Relaxed crystal structures

FeCo2 (Pnma), relaxed in PBE:
{"group": "Pnma", "cell": {"a": 5.712, "b": 2.82, "c": 8.441}, "sites": [["Co", "4c", 0.1235, 0.25, 0.2483], ["Fe", "4c", 0.126, 0.25, 0.5855], ["Co", "4c", 0.1317, 0.25, 0.9207]]}
